Relaxed structures: Fm-3m NaBr(100) on Cmcm InBr(010)

5 cells of NaBr(100) on 4 of InBr(010), with [031] along [100]; the film is strained by −2.5% and −3.4% in the plane and +1.3% along its normal. The learned potential PET-MAD placed the film on the substrate, for up to three pairs of terminations. DFT then relaxed up to 6 Å on each side of the interface, with the rest of the substrate held and the rest of the film rigid, and the same atoms of each slab alone.

The interface (67 Br, 32 In and 35 Na atoms), relaxed in r2SCAN+rVV10:
134
Lattice="8.9983 0 0 0 9.0797 0 0 0 57.6" pbc="T T F"
In 0.002 3.402 7.171
In 4.501 3.402 7.171
In 0.002 7.942 7.171
In 4.501 7.942 7.171
Br 2.249 1.142 7.759
Br 6.748 1.142 7.759
Br 2.249 5.682 7.759
Br 6.748 5.682 7.759
Br 0 3.412 10.162
Br 4.5 3.412 10.162
Br 0 7.952 10.162
Br 4.5 7.952 10.162
In 2.25 1.138 10.742
In 6.75 1.138 10.742
In 2.25 5.678 10.742
In 6.75 5.678 10.742
In 2.25 3.405 13.314
In 6.749 3.405 13.314
In 2.25 7.945 13.314
In 6.749 7.945 13.314
Br 0 1.135 13.908
Br 4.499 1.135 13.908
Br 0 5.675 13.908
Br 4.499 5.675 13.908
Br 2.25 3.405 16.299
Br 6.749 3.405 16.299
Br 2.25 7.945 16.299
Br 6.749 7.945 16.299
In 0 1.135 16.893
In 4.499 1.135 16.893
In 0 5.675 16.893
In 4.499 5.675 16.893
In 0 3.405 19.422
In 4.499 3.405 19.422
In 0 7.945 19.422
In 4.499 7.945 19.422
Br 2.25 1.135 20.016
Br 6.749 1.135 20.016
Br 2.25 5.675 20.016
Br 6.749 5.675 20.016
Br 0 3.405 22.407
Br 4.499 3.405 22.407
Br 0 7.945 22.407
Br 4.499 7.945 22.407
In 2.25 1.135 23.001
In 6.749 1.135 23.001
In 2.25 5.675 23.001
In 6.749 5.675 23.001
In 2.246 3.41 25.531
In 6.78 3.415 25.55
In 2.265 7.935 25.533
In 6.768 7.939 25.55
Br 4.51 1.16 26
Br 0.008 1.109 26.118
Br 4.513 5.644 26.116
Br 0.006 5.705 26.195
Br 2.207 3.415 28.5
Br 6.799 3.428 28.549
Br 2.289 7.923 28.503
Br 6.752 7.939 28.55
In 4.504 1.147 28.994
In 0.027 1.128 29.1
In 0.02 5.696 29.137
In 4.512 5.653 29.1
Br 8.217 2.753 32.413
Br 2.82 4.56 32.402
Br 6.415 6.378 32.397
Br 1.019 8.204 32.393
Na 7.32 0.011 32.494
Br 4.62 0.926 32.495
Na 1.914 1.851 32.525
Na 5.529 3.66 32.498
Na 3.706 7.282 32.519
Na 0.121 5.476 32.57
Br 7.319 0.02 35.445
Na 8.214 2.744 35.428
Br 5.519 3.659 35.447
Na 2.821 4.563 35.423
Na 6.413 6.381 35.421
Na 1.018 8.2 35.421
Na 4.619 0.932 35.467
Br 1.916 1.843 35.455
Br 0.119 5.473 35.465
Br 3.713 7.286 35.452
Na 7.316 0.024 38.432
Br 4.616 0.932 38.432
Na 1.917 1.84 38.432
Br 8.215 2.748 38.432
Na 5.516 3.656 38.432
Br 2.816 4.564 38.432
Na 0.117 5.472 38.432
Br 6.416 6.38 38.432
Na 3.716 7.288 38.432
Br 1.017 8.196 38.432
Br 7.316 0.024 41.414
Na 4.616 0.932 41.414
Br 1.917 1.84 41.414
Na 8.215 2.748 41.414
Br 5.516 3.656 41.414
Na 2.816 4.564 41.414
Br 0.117 5.472 41.414
Na 6.416 6.38 41.414
Br 3.716 7.288 41.414
Na 1.017 8.196 41.414
Na 7.316 0.024 44.397
Br 4.616 0.932 44.397
Na 1.917 1.84 44.397
Br 8.215 2.748 44.397
Na 5.516 3.656 44.397
Br 2.816 4.564 44.397
Na 0.117 5.472 44.397
Br 6.416 6.38 44.397
Na 3.716 7.288 44.397
Br 1.017 8.196 44.397
Br 7.321 0.022 47.36
Na 4.626 0.934 47.399
Br 1.922 1.838 47.36
Na 8.225 2.75 47.399
Br 5.521 3.654 47.36
Na 2.826 4.566 47.399
Br 0.122 5.47 47.36
Na 6.426 6.382 47.399
Br 3.722 7.286 47.36
Na 1.027 8.198 47.399
Na 7.323 0.022 50.285
Na 1.924 1.838 50.285
Na 5.523 3.654 50.285
Na 0.124 5.47 50.285
Na 3.723 7.286 50.285
Br 4.622 0.928 50.436
Br 8.222 2.744 50.436
Br 2.823 4.56 50.436
Br 6.422 6.376 50.436
Br 1.023 8.191 50.436

The strained slab of Fm-3m NaBr(100) alone (35 Br and 35 Na atoms), relaxed in r2SCAN+rVV10:
70
Lattice="8.9983 0 0 0 9.0797 0 0 0 32" pbc="T T F"
Br 4.623 0.926 6.982
Br 8.222 2.742 6.982
Br 2.824 4.558 6.987
Br 6.423 6.374 6.985
Br 1.024 8.191 6.984
Na 7.323 0.021 7.137
Na 1.924 1.839 7.141
Na 5.523 3.653 7.137
Na 0.126 5.467 7.138
Na 3.724 7.282 7.137
Na 4.619 0.928 10.003
Na 8.219 2.746 10.009
Na 2.818 4.562 10.013
Br 0.118 5.468 10.049
Na 6.418 6.378 10.003
Na 1.02 8.191 10.002
Br 7.318 0.02 10.054
Br 1.918 1.834 10.056
Br 5.518 3.652 10.053
Br 3.717 7.284 10.051
Na 7.314 0.024 13.014
Br 4.614 0.932 13.014
Na 1.915 1.839 13.014
Br 8.214 2.748 13.014
Na 5.514 3.655 13.014
Br 2.815 4.563 13.014
Na 0.115 5.471 13.014
Br 6.414 6.379 13.014
Na 3.715 7.287 13.014
Br 1.015 8.195 13.014
Br 7.314 0.024 15.996
Na 4.614 0.932 15.996
Br 1.915 1.839 15.996
Na 8.214 2.748 15.996
Br 5.514 3.655 15.996
Na 2.815 4.563 15.996
Br 0.115 5.471 15.996
Na 6.414 6.379 15.996
Br 3.715 7.287 15.996
Na 1.015 8.195 15.996
Na 7.314 0.024 18.979
Br 4.614 0.932 18.979
Na 1.915 1.839 18.979
Br 8.214 2.748 18.979
Na 5.514 3.655 18.979
Br 2.815 4.563 18.979
Na 0.115 5.471 18.979
Br 6.414 6.379 18.979
Na 3.715 7.287 18.979
Br 1.015 8.195 18.979
Br 7.32 0.021 21.942
Br 1.921 1.837 21.942
Br 5.52 3.653 21.942
Br 0.121 5.469 21.942
Br 3.72 7.285 21.942
Na 4.624 0.933 21.981
Na 8.224 2.749 21.981
Na 2.825 4.565 21.981
Na 6.424 6.381 21.981
Na 1.025 8.197 21.981
Na 7.321 0.021 24.867
Na 1.922 1.837 24.867
Na 5.521 3.653 24.867
Na 0.122 5.469 24.867
Na 3.722 7.285 24.867
Br 4.621 0.927 25.018
Br 8.22 2.743 25.018
Br 2.821 4.559 25.018
Br 6.42 6.375 25.018
Br 1.022 8.191 25.018
